Relaxed structures from a DFT study of a vacancy of O at the 180° domain wall on (010) in polar orthorhombic (Pca21) HfO2

They can include metastable forms and reference structures, such as a clean host or a free molecule. Learned potentials proposed many of the starting structures, and made any amorphous part.

The defect with the wall at one place (Hf56O111), relaxed in r2SCAN+rVV10:
167
Lattice="5.013 5.2835 0 -5.013 5.2835 0 0.0002 0.0002 35.412" pbc="T T T"
O -1.265 1.381 0.221
O -3.771 6.547 0.221
O 1.242 6.547 0.22
O -1.265 6.664 0.221
Hf 0.022 2.824 1.171
Hf -2.484 5.102 1.17
Hf 2.529 5.102 1.17
Hf 0.022 8.107 1.171
O -3.131 3.32 2.143
O 1.882 3.32 2.143
O -0.625 4.604 2.143
O -0.625 9.888 2.143
O -0.615 1.96 2.907
O -3.122 5.964 2.907
O 1.891 5.964 2.907
O -0.615 7.244 2.907
Hf 0.048 0.175 3.878
Hf 0.048 5.458 3.878
Hf -2.458 7.748 3.878
Hf 2.555 7.748 3.877
O -1.208 3.873 4.853
O -3.715 4.048 4.853
O 1.298 4.048 4.853
O -1.208 9.157 4.853
O 1.299 1.406 5.259
O -1.208 6.515 5.259
O 3.805 6.515 5.259
O 1.299 6.689 5.259
Hf 0.05 2.815 6.234
Hf -2.457 5.104 6.234
Hf 2.556 5.104 6.234
Hf 0.05 8.099 6.234
O -3.118 3.319 7.205
O 1.895 3.319 7.205
O -0.612 4.6 7.205
O -0.612 9.884 7.205
O -0.62 1.959 7.969
O -3.127 5.959 7.969
O 1.886 5.959 7.969
O -0.62 7.242 7.969
Hf 0.029 0.177 8.942
Hf 0.028 5.46 8.942
Hf -2.478 7.74 8.941
Hf 2.535 7.74 8.941
O 1.249 3.899 9.891
O -1.257 4.016 9.892
O 3.755 4.016 9.891
O 1.249 9.182 9.89
O 1.277 1.374 10.329
O -1.23 6.541 10.328
O 3.783 6.541 10.328
O 1.277 6.657 10.328
Hf -0.009 2.818 11.279
Hf -2.516 5.097 11.278
Hf 2.498 5.097 11.278
Hf -0.009 8.1 11.278
O -1.866 3.316 12.254
O 0.643 4.596 12.253
O -1.866 8.599 12.251
O 0.639 9.881 12.25
O 0.631 1.955 13.015
O -1.877 5.957 13.013
O 3.139 5.958 13.013
O 0.633 7.236 13.012
Hf -0.032 0.168 13.984
Hf -0.033 5.453 13.986
Hf -2.54 7.747 13.985
Hf 2.473 7.741 13.985
O 1.223 3.864 14.974
O -1.278 4.044 14.971
O 3.733 4.051 14.962
O 1.226 9.147 14.96
O -1.28 1.409 15.365
O -3.788 6.506 15.368
O 1.223 6.501 15.368
O -1.281 6.692 15.352
Hf -0.027 2.801 16.348
Hf -2.534 5.101 16.339
Hf -0.034 8.091 16.345
Hf 2.484 5.105 16.352
O -1.843 3.336 17.343
O 3.154 3.325 17.32
O 0.663 9.862 17.324
O 0.665 4.569 17.357
O -1.827 5.983 18.035
O 0.643 1.93 18.081
O 3.147 5.981 18.061
O 0.652 7.229 18.064
Hf -0.042 5.451 19.034
Hf -2.564 7.739 19.044
Hf 2.489 7.737 19.044
Hf 0.005 0.148 19.057
O -1.297 4.073 20.03
O 3.719 4.054 20.037
O 1.216 9.151 20.03
O 1.215 3.817 20.067
O -1.221 1.408 20.422
O 1.214 6.498 20.423
O -1.362 6.704 20.447
Hf -0.069 2.847 21.432
Hf -2.569 5.145 21.38
Hf 2.477 5.105 21.41
Hf -0.049 8.108 21.406
O -1.895 3.35 22.39
O 3.167 3.359 22.419
O 0.654 4.602 22.416
O 0.622 9.901 22.371
O 0.666 1.936 23.089
O -1.866 5.988 23.117
O 3.149 5.999 23.113
O 0.633 7.247 23.121
Hf -0.053 0.176 24.105
Hf -0.054 5.467 24.111
Hf -2.55 7.756 24.111
Hf 2.451 7.764 24.109
O 1.204 3.865 25.1
O -1.303 4.07 25.098
O 3.711 4.072 25.104
O 1.201 9.157 25.094
O -1.301 1.429 25.478
O -3.811 6.51 25.478
O 1.205 6.513 25.485
O -1.303 6.713 25.491
Hf -0.05 2.818 26.473
Hf -2.557 5.12 26.473
Hf 2.456 5.119 26.474
Hf -0.049 8.106 26.477
O -1.866 3.346 27.465
O 3.15 3.348 27.47
O 0.642 4.591 27.467
O 0.643 9.875 27.467
O 0.646 1.948 28.182
O -1.862 5.987 28.184
O 3.152 5.989 28.181
O 0.644 7.233 28.184
Hf -0.045 0.177 29.178
Hf -0.045 5.46 29.178
Hf -2.551 7.758 29.178
Hf 2.462 7.759 29.177
O 1.209 3.871 30.161
O -1.297 4.063 30.161
O 3.716 4.063 30.162
O 1.21 9.155 30.161
O -1.297 1.419 30.554
O -3.804 6.515 30.555
O 1.21 6.515 30.555
O -1.297 6.702 30.555
Hf -0.047 2.82 31.539
Hf -2.554 5.112 31.539
Hf 2.459 5.112 31.539
Hf -0.047 8.104 31.539
O -1.887 3.327 32.511
O 3.126 3.327 32.511
O 0.62 4.605 32.511
O 0.62 9.888 32.511
O 0.631 1.964 33.271
O -1.875 5.967 33.271
O 3.138 5.967 33.271
O 0.631 7.247 33.271
Hf -0.018 0.183 34.246
Hf -0.018 5.467 34.246
Hf -2.525 7.746 34.246
Hf 2.489 7.746 34.246
O -1.237 3.906 35.195
O -3.744 4.022 35.195
O 1.269 4.022 35.196
O -1.237 9.189 35.195

The defect with the wall at one place (Hf56O111), relaxed in r2SCAN+rVV10:
167
Lattice="5.013 5.2835 0 -5.013 5.2835 0 0.0002 0.0002 35.412" pbc="T T T"
O -1.215 1.385 0.219
O -3.722 6.552 0.22
O 1.291 6.553 0.219
O -1.215 6.668 0.219
Hf 0.071 2.829 1.169
Hf -2.436 5.109 1.17
Hf 2.577 5.109 1.169
Hf 0.07 8.113 1.169
O -3.088 3.33 2.144
O 1.928 3.329 2.141
O -0.58 4.61 2.144
O -0.58 9.894 2.142
O -0.568 1.969 2.904
O -3.076 5.971 2.905
O 1.934 5.975 2.902
O -0.572 7.252 2.904
Hf 0.095 0.179 3.876
Hf 0.094 5.469 3.876
Hf -2.414 7.758 3.876
Hf 2.6 7.757 3.877
O -1.167 3.882 4.863
O -3.668 4.063 4.865
O 1.342 4.064 4.851
O -1.165 9.159 4.853
O -1.164 1.234 5.243
O 1.343 1.42 5.259
O -1.165 6.517 5.256
O 1.344 6.709 5.259
Hf 0.09 2.825 6.23
Hf -2.418 5.125 6.239
Hf 2.601 5.119 6.236
Hf 0.084 8.105 6.244
O 1.905 3.348 7.215
O -3.111 3.358 7.248
O -0.602 4.59 7.234
O -0.586 9.886 7.211
O -0.618 1.944 7.927
O -3.089 5.997 7.971
O 1.915 5.981 7.955
O -0.58 7.228 7.952
Hf 0.118 0.188 8.935
Hf 0.078 5.473 8.936
Hf -2.452 7.778 8.949
Hf 2.609 7.759 8.926
O -1.149 3.854 9.921
O 1.351 4.059 9.921
O -1.152 9.156 9.927
O -3.66 4.108 9.958
O -1.084 1.223 10.339
O -1.226 6.519 10.313
O 1.352 6.71 10.313
Hf 0.124 2.782 11.271
Hf -2.377 5.078 11.323
Hf 2.617 5.101 11.297
Hf 0.09 8.105 11.302
O -3.099 3.323 12.306
O 1.948 3.308 12.261
O -0.55 4.576 12.281
O -0.599 9.851 12.31
O -0.578 1.939 13.008
O -3.11 5.99 12.98
O 1.936 5.963 13.012
O -0.581 7.21 13.004
Hf 0.106 0.17 14.003
Hf 0.117 5.446 14.002
Hf 2.623 7.743 14.002
Hf -2.392 7.751 13.996
O -1.142 3.856 14.989
O -3.648 4.061 14.991
O 1.367 4.052 14.984
O -1.143 9.138 14.995
O -1.142 1.214 15.382
O -1.144 6.497 15.37
O -3.647 6.7 15.369
O 1.363 6.696 15.376
Hf 0.112 2.806 16.365
Hf -2.395 5.108 16.364
Hf 2.617 5.104 16.368
Hf 0.113 8.091 16.365
O -3.086 3.335 17.358
O 1.925 3.334 17.358
O -0.578 4.58 17.356
O -0.581 9.862 17.361
O -0.582 1.939 18.075
O -3.091 5.978 18.073
O 1.924 5.977 18.075
O -0.584 7.221 18.073
Hf 0.106 0.168 19.07
Hf 0.106 5.451 19.068
Hf -2.4 7.749 19.069
Hf 2.613 7.75 19.069
O -1.148 3.864 20.052
O -3.654 4.055 20.052
O 1.359 4.055 20.052
O -1.148 9.147 20.053
O -1.148 1.224 20.447
O -1.148 6.507 20.445
O -3.654 6.695 20.446
O 1.358 6.695 20.446
Hf 0.109 2.814 21.43
Hf -2.398 5.106 21.431
Hf 2.615 5.106 21.431
Hf 0.109 8.098 21.43
O -3.064 3.322 22.402
O 1.948 3.322 22.402
O -0.558 4.6 22.401
O -0.558 9.883 22.402
O -0.57 1.96 23.162
O -3.076 5.963 23.162
O 1.937 5.963 23.162
O -0.57 7.243 23.162
Hf 0.079 0.18 24.137
Hf 0.079 5.464 24.137
Hf -2.427 7.743 24.138
Hf 2.586 7.743 24.137
O 1.299 3.904 25.086
O -1.208 4.021 25.085
O 3.805 4.021 25.086
O 1.299 9.188 25.086
O -1.18 1.262 25.524
O -1.18 6.546 25.524
O -3.687 6.663 25.523
O 1.326 6.663 25.523
Hf 0.039 2.824 26.473
Hf -2.467 5.102 26.474
Hf 2.546 5.102 26.474
Hf 0.039 8.108 26.473
O -1.82 3.322 27.445
O -4.327 4.606 27.445
O 0.686 4.606 27.445
O -1.82 8.605 27.445
O 0.677 1.962 28.209
O -1.83 5.966 28.209
O 3.183 5.966 28.209
O 0.677 7.246 28.209
Hf 0.013 0.178 29.181
Hf 0.013 5.462 29.18
Hf -2.493 7.752 29.181
Hf 2.52 7.752 29.181
O 1.269 3.878 30.156
O -1.237 4.053 30.156
O 3.776 4.053 30.156
O 1.269 9.162 30.156
O -1.237 1.411 30.561
O -3.744 6.52 30.561
O 1.27 6.52 30.561
O -1.237 6.695 30.561
Hf 0.012 2.822 31.537
Hf -2.495 5.111 31.538
Hf 2.518 5.111 31.538
Hf 0.011 8.106 31.537
O -1.833 3.327 32.508
O -4.34 4.608 32.508
O 0.673 4.608 32.507
O -1.833 8.61 32.508
O 0.682 1.967 33.272
O -1.825 5.968 33.272
O 3.188 5.968 33.272
O 0.682 7.251 33.272
Hf 0.033 0.187 34.244
Hf 0.033 5.471 34.244
Hf -2.474 7.75 34.245
Hf 2.54 7.75 34.245
O -1.188 3.91 35.195
O -3.694 4.027 35.194
O 1.319 4.028 35.193
O -1.187 9.194 35.193

The defect with the wall at one place (Hf56O111), relaxed in r2SCAN+rVV10:
167
Lattice="5.013 5.2835 0 -5.013 5.2835 0 0.0002 0.0002 35.412" pbc="T T T"
O -1.26 1.377 0.222
O -3.767 6.543 0.221
O 1.246 6.543 0.221
O -1.26 6.66 0.222
Hf 0.027 2.82 1.172
Hf -2.48 5.099 1.172
Hf 2.533 5.099 1.172
Hf 0.027 8.104 1.172
O -3.127 3.317 2.144
O 1.886 3.317 2.144
O -0.621 4.601 2.144
O -0.62 9.884 2.144
O -0.611 1.957 2.908
O -3.118 5.96 2.907
O 1.896 5.96 2.908
O -0.611 7.24 2.908
Hf 0.053 0.171 3.88
Hf 0.053 5.455 3.88
Hf -2.454 7.744 3.879
Hf 2.559 7.745 3.879
O -1.203 3.87 4.855
O -3.71 4.045 4.854
O 1.303 4.045 4.855
O -1.204 9.153 4.854
O 1.303 1.403 5.26
O -1.204 6.511 5.259
O 3.809 6.512 5.259
O 1.303 6.686 5.26
Hf 0.053 2.812 6.236
Hf -2.453 5.101 6.237
Hf 2.561 5.101 6.235
Hf 0.055 8.095 6.236
O -3.112 3.314 7.205
O 1.898 3.317 7.208
O -0.609 4.596 7.207
O -0.606 9.881 7.204
O -0.616 1.955 7.971
O -3.123 5.957 7.971
O 1.891 5.955 7.971
O -0.615 7.239 7.968
Hf 0.033 0.174 8.942
Hf 0.034 5.456 8.943
Hf -2.473 7.739 8.944
Hf 2.538 7.734 8.943
O 1.251 3.897 9.899
O -1.25 4.006 9.897
O 3.761 4.015 9.886
O 1.254 9.177 9.884
O 1.281 1.371 10.335
O -1.227 6.534 10.319
O 3.788 6.539 10.333
O 1.279 6.653 10.335
Hf -0.005 2.809 11.282
Hf -2.512 5.089 11.272
Hf 2.505 5.094 11.287
Hf -0.011 8.099 11.279
O -1.877 8.587 12.232
O 0.645 9.878 12.236
O -1.862 3.315 12.257
O 0.646 4.585 12.27
O 0.619 1.944 13.038
O -1.855 5.963 12.995
O 3.119 5.962 13.02
O 0.625 7.244 13.022
Hf 0.004 0.15 13.993
Hf -0.043 5.454 13.972
Hf -2.564 7.732 13.981
Hf 2.488 7.731 13.982
O 1.216 3.826 14.994
O 3.721 4.045 14.966
O -1.294 4.063 14.959
O 1.219 9.157 14.959
O -1.218 1.401 15.362
O 1.218 6.503 15.363
O -1.359 6.697 15.385
Hf -2.567 5.141 16.314
Hf 2.481 5.103 16.342
Hf -0.047 8.108 16.338
Hf -0.063 2.847 16.361
O -1.894 3.347 17.32
O 3.166 3.356 17.349
O 0.654 4.602 17.346
O 0.62 9.9 17.301
O 0.663 1.937 18.023
O 3.146 5.995 18.049
O -1.869 5.985 18.051
O 0.63 7.247 18.056
Hf -0.053 0.174 19.037
Hf -0.054 5.466 19.043
Hf -2.551 7.755 19.044
Hf 2.451 7.763 19.041
O 1.204 3.863 20.032
O -1.303 4.069 20.03
O 3.711 4.07 20.036
O 1.201 9.156 20.025
O -1.3 1.428 20.411
O -3.811 6.508 20.41
O 1.205 6.512 20.417
O -1.303 6.712 20.423
Hf -0.05 2.817 21.406
Hf -2.556 5.12 21.406
Hf 2.456 5.118 21.406
Hf -0.048 8.104 21.409
O -1.863 3.347 22.399
O 3.153 3.348 22.404
O 0.645 4.588 22.401
O 0.646 9.872 22.401
O 0.647 1.946 23.112
O -1.861 5.987 23.114
O 3.154 5.989 23.111
O 0.645 7.23 23.114
Hf -0.047 0.175 24.11
Hf -0.047 5.458 24.109
Hf -2.553 7.759 24.11
Hf 2.459 7.759 24.109
O 1.207 3.864 25.1
O -1.299 4.067 25.1
O 3.714 4.068 25.101
O 1.207 9.148 25.1
O -1.299 1.426 25.482
O -3.805 6.506 25.483
O 1.208 6.506 25.483
O -1.299 6.709 25.484
Hf -0.046 2.815 26.476
Hf -2.553 5.116 26.475
Hf 2.46 5.116 26.475
Hf -0.046 8.099 26.476
O -1.86 3.343 27.468
O 3.153 3.343 27.469
O 0.647 4.587 27.468
O 0.647 9.87 27.469
O 0.65 1.944 28.183
O -1.856 5.984 28.183
O 3.157 5.985 28.183
O 0.65 7.228 28.183
Hf -0.04 0.173 29.179
Hf -0.04 5.456 29.179
Hf -2.547 7.755 29.179
Hf 2.466 7.755 29.179
O 1.214 3.867 30.162
O -1.292 4.059 30.162
O 3.721 4.059 30.162
O 1.214 9.151 30.162
O -1.293 1.415 30.556
O -3.799 6.511 30.556
O 1.214 6.511 30.556
O -1.293 6.699 30.556
Hf -0.043 2.817 31.541
Hf -2.549 5.109 31.541
Hf 2.464 5.109 31.54
Hf -0.043 8.1 31.541
O -1.882 3.323 32.512
O 3.131 3.323 32.512
O 0.624 4.601 32.512
O 0.625 9.884 32.512
O 0.636 1.96 33.272
O -1.87 5.963 33.272
O 3.143 5.963 33.272
O 0.636 7.243 33.272
Hf -0.013 0.18 34.248
Hf -0.013 5.463 34.248
Hf -2.52 7.742 34.247
Hf 2.493 7.742 34.247
O -1.232 3.902 35.196
O -3.739 4.019 35.196
O 1.274 4.019 35.197
O -1.232 9.186 35.196

The defect with the wall at one place (Hf56O111), relaxed in r2SCAN+rVV10:
167
Lattice="5.013 5.2835 0 -5.013 5.2835 0 0.0002 0.0002 35.412" pbc="T T T"
O -1.262 1.379 0.222
O -3.769 6.546 0.222
O 1.244 6.546 0.222
O -1.263 6.662 0.222
Hf 0.024 2.823 1.173
Hf -2.482 5.102 1.173
Hf 2.531 5.102 1.173
Hf 0.024 8.106 1.173
O -3.132 3.322 2.146
O 1.881 3.322 2.146
O -0.626 4.603 2.146
O -0.626 9.887 2.146
O -0.615 1.96 2.907
O -3.122 5.965 2.907
O 1.891 5.965 2.907
O -0.616 7.243 2.906
Hf 0.05 0.175 3.88
Hf 0.05 5.459 3.88
Hf -2.457 7.75 3.88
Hf 2.556 7.75 3.88
O -1.207 3.87 4.862
O -3.713 4.056 4.862
O 1.299 4.056 4.861
O -1.207 9.154 4.86
O 1.298 1.415 5.256
O -1.208 6.51 5.256
O 3.805 6.51 5.256
O 1.298 6.7 5.256
Hf 0.046 2.814 6.24
Hf -2.46 5.111 6.24
Hf 2.552 5.111 6.24
Hf 0.046 8.098 6.24
O -3.148 3.339 7.231
O 1.867 3.337 7.228
O -0.64 4.587 7.231
O -0.641 9.871 7.229
O -0.641 1.945 7.951
O -3.148 5.98 7.952
O 1.863 5.982 7.95
O -0.642 7.229 7.952
Hf 0.045 0.17 8.943
Hf 0.045 5.458 8.945
Hf -2.463 7.753 8.944
Hf 2.55 7.751 8.944
O -1.213 3.872 9.926
O -3.716 4.055 9.928
O 1.297 4.056 9.918
O -1.21 9.151 9.922
O 1.297 1.409 10.325
O -1.211 6.513 10.324
O 3.804 6.512 10.314
O 1.299 6.695 10.325
Hf 0.046 2.819 11.297
Hf -2.461 5.109 11.303
Hf 2.56 5.106 11.305
Hf 0.046 8.102 11.308
O -3.116 3.321 12.278
O 1.886 3.322 12.258
O -0.615 4.602 12.273
O -0.602 9.888 12.264
O -0.637 1.958 13.024
O 1.885 5.952 13.048
O -0.611 7.235 13.041
O -3.125 5.962 13.054
Hf 0.037 0.193 14.018
Hf 0.008 5.475 14.001
Hf -2.515 7.745 14.007
Hf 2.534 7.745 14.003
O -1.258 4.023 14.949
O 1.247 3.867 14.971
O 3.747 4.028 14.962
O 1.246 9.195 14.958
O -1.182 1.266 15.409
O -1.314 6.557 15.398
O 1.263 6.657 15.395
Hf 0 2.816 16.323
Hf 2.496 5.098 16.347
Hf -0.026 8.115 16.338
Hf -2.515 5.086 16.351
O -1.883 3.307 17.306
O 3.147 3.33 17.325
O 0.639 4.608 17.314
O 0.63 9.885 17.309
O 0.656 1.936 18.032
O -1.875 5.958 18.081
O 3.131 5.965 18.077
O 0.615 7.247 18.076
Hf -0.044 0.171 19.045
Hf -0.038 5.455 19.044
Hf -2.542 7.742 19.047
Hf 2.458 7.75 19.045
O 1.215 3.86 20.025
O -1.292 4.053 20.027
O 3.722 4.054 20.031
O 1.213 9.153 20.028
O -1.288 1.416 20.419
O -3.799 6.507 20.414
O 1.217 6.506 20.423
O -1.291 6.697 20.43
Hf -0.039 2.812 21.406
Hf -2.544 5.111 21.406
Hf 2.469 5.109 21.407
Hf -0.038 8.095 21.409
O -1.855 3.34 22.4
O 3.16 3.34 22.403
O 0.653 4.583 22.399
O 0.653 9.867 22.401
O 0.652 1.941 23.114
O -1.856 5.98 23.117
O 3.158 5.982 23.114
O 0.651 7.225 23.117
Hf -0.041 0.169 24.11
Hf -0.041 5.453 24.11
Hf -2.547 7.753 24.111
Hf 2.466 7.754 24.11
O 1.213 3.86 25.101
O -1.294 4.062 25.101
O 3.72 4.063 25.101
O 1.213 9.144 25.101
O -1.293 1.421 25.484
O -3.8 6.502 25.485
O 1.214 6.502 25.485
O -1.293 6.704 25.485
Hf -0.041 2.811 26.477
Hf -2.547 5.112 26.477
Hf 2.465 5.112 26.477
Hf -0.041 8.095 26.477
O -1.856 3.339 27.469
O 3.157 3.339 27.469
O 0.65 4.584 27.469
O 0.65 9.868 27.469
O 0.653 1.942 28.185
O -1.854 5.982 28.185
O 3.16 5.982 28.184
O 0.653 7.225 28.185
Hf -0.038 0.171 29.18
Hf -0.038 5.454 29.18
Hf -2.545 7.753 29.18
Hf 2.468 7.753 29.18
O 1.216 3.866 30.163
O -1.291 4.058 30.164
O 3.722 4.058 30.163
O 1.216 9.149 30.163
O -1.291 1.414 30.557
O -3.797 6.51 30.557
O 1.216 6.51 30.557
O -1.291 6.697 30.557
Hf -0.042 2.816 31.542
Hf -2.548 5.108 31.542
Hf 2.465 5.108 31.542
Hf -0.042 8.1 31.542
O -1.882 3.323 32.513
O 3.131 3.323 32.513
O 0.624 4.601 32.513
O 0.624 9.885 32.513
O 0.636 1.96 33.273
O -1.871 5.964 33.273
O 3.142 5.964 33.273
O 0.636 7.244 33.273
Hf -0.015 0.181 34.248
Hf -0.015 5.465 34.248
Hf -2.521 7.744 34.248
Hf 2.492 7.744 34.249
O -1.234 3.904 35.198
O -3.741 4.021 35.197
O 1.272 4.021 35.198
O -1.234 9.188 35.198

The defect with the wall at one place (Hf56O111), relaxed in r2SCAN+rVV10:
167
Lattice="5.013 5.2835 0 -5.013 5.2835 0 0.0002 0.0002 35.412" pbc="T T T"
O -1.211 1.38 0.217
O -3.718 6.548 0.217
O 1.295 6.548 0.217
O -1.211 6.664 0.217
Hf 0.075 2.825 1.168
Hf -2.432 5.105 1.169
Hf 2.581 5.105 1.169
Hf 0.075 8.108 1.168
O -3.083 3.325 2.142
O 1.93 3.325 2.142
O -0.576 4.605 2.142
O -0.576 9.889 2.142
O -0.567 1.964 2.902
O -3.073 5.968 2.902
O 1.94 5.969 2.902
O -0.567 7.247 2.902
Hf 0.098 0.179 3.875
Hf 0.098 5.463 3.875
Hf -2.408 7.754 3.876
Hf 2.605 7.754 3.875
O -1.16 3.874 4.859
O -3.666 4.061 4.858
O 1.347 4.061 4.857
O -1.16 9.158 4.857
O -1.161 1.23 5.252
O 1.346 1.421 5.252
O -1.161 6.513 5.252
O 1.346 6.705 5.251
Hf 0.093 2.819 6.236
Hf -2.414 5.117 6.237
Hf 2.599 5.118 6.237
Hf 0.093 8.102 6.236
O -3.106 3.348 7.231
O 1.91 3.346 7.228
O -0.598 4.59 7.231
O -0.598 9.875 7.228
O -0.596 1.951 7.945
O -3.104 5.987 7.948
O 1.907 5.99 7.945
O -0.599 7.234 7.946
Hf 0.093 0.174 8.94
Hf 0.092 5.464 8.94
Hf -2.416 7.761 8.94
Hf 2.599 7.76 8.941
O -1.166 3.874 9.933
O -3.667 4.069 9.935
O 1.343 4.07 9.921
O -1.164 9.151 9.924
O -1.163 1.228 10.303
O 1.344 1.424 10.32
O -1.164 6.512 10.317
O 1.345 6.713 10.319
Hf 0.091 2.824 11.298
Hf -2.417 5.125 11.306
Hf 2.603 5.119 11.304
Hf 0.086 8.104 11.311
O 1.907 3.346 12.281
O -3.109 3.356 12.314
O -0.6 4.591 12.3
O -0.584 9.885 12.278
O -0.62 1.942 12.993
O -3.091 5.996 13.038
O 1.913 5.981 13.021
O -0.582 7.227 13.019
Hf 0.115 0.188 14.003
Hf 0.076 5.472 14.004
Hf -2.453 7.776 14.015
Hf 2.606 7.757 13.994
O -1.151 3.857 14.981
O -3.661 4.102 15.018
O 1.35 4.054 14.982
O -1.153 9.16 14.987
O -1.087 1.229 15.408
O -1.228 6.524 15.384
O 1.35 6.702 15.384
Hf 0.124 2.787 16.335
Hf -2.377 5.072 16.387
Hf 2.619 5.096 16.36
Hf 0.091 8.107 16.364
O -3.07 3.301 17.344
O 1.974 3.287 17.302
O -0.522 4.594 17.321
O -0.569 9.868 17.348
O -0.561 1.955 18.095
O 1.953 5.941 18.1
O -3.089 5.965 18.074
O -0.563 7.229 18.093
Hf 0.08 0.179 19.07
Hf 0.093 5.454 19.068
Hf -2.417 7.737 19.063
Hf 2.596 7.731 19.07
O 1.308 3.894 20.011
O -1.2 4.014 20.013
O 1.307 9.181 20.017
O -1.201 9.296 20.02
O -3.677 6.654 20.449
O -1.171 1.254 20.461
O -1.174 6.538 20.45
O 1.334 6.653 20.454
Hf 0.049 2.815 21.402
Hf -2.46 5.094 21.402
Hf 2.554 5.093 21.407
Hf 0.047 8.099 21.402
O -1.808 3.315 22.376
O -4.317 4.596 22.378
O 0.696 4.595 22.375
O -1.81 8.598 22.379
O 0.686 1.952 23.136
O -1.821 5.959 23.137
O 3.191 5.958 23.139
O 0.686 7.237 23.137
Hf 0.019 0.168 24.11
Hf 0.019 5.453 24.109
Hf -2.487 7.743 24.111
Hf 2.525 7.745 24.11
O 1.275 3.864 25.092
O -1.232 4.051 25.092
O 3.782 4.05 25.093
O 1.275 9.147 25.093
O -1.23 1.411 25.487
O -3.737 6.504 25.487
O 1.276 6.504 25.487
O -1.23 6.694 25.487
Hf 0.021 2.81 26.471
Hf -2.485 5.106 26.472
Hf 2.528 5.107 26.471
Hf 0.021 8.093 26.471
O -1.798 3.335 27.463
O -4.305 4.582 27.463
O 0.708 4.583 27.462
O -1.798 8.618 27.462
O 0.708 1.941 28.182
O -1.799 5.978 28.183
O 3.214 5.978 28.182
O 0.708 7.224 28.183
Hf 0.019 0.169 29.175
Hf 0.019 5.453 29.175
Hf -2.488 7.751 29.176
Hf 2.525 7.751 29.176
O 1.272 3.865 30.158
O -1.235 4.056 30.158
O 3.778 4.056 30.158
O 1.272 9.149 30.158
O -1.234 1.412 30.552
O -3.741 6.51 30.552
O 1.272 6.51 30.553
O -1.235 6.695 30.552
Hf 0.014 2.816 31.536
Hf -2.493 5.107 31.537
Hf 2.52 5.107 31.537
Hf 0.014 8.1 31.536
O -1.828 3.323 32.508
O -4.335 4.602 32.508
O 0.678 4.602 32.508
O -1.828 8.606 32.508
O 0.689 1.961 33.268
O -1.818 5.965 33.268
O 3.195 5.964 33.268
O 0.689 7.244 33.268
Hf 0.038 0.182 34.243
Hf 0.037 5.465 34.243
Hf -2.469 7.745 34.243
Hf 2.544 7.745 34.243
O -1.183 3.906 35.193
O -3.689 4.022 35.192
O 1.324 4.022 35.193
O -1.183 9.189 35.193
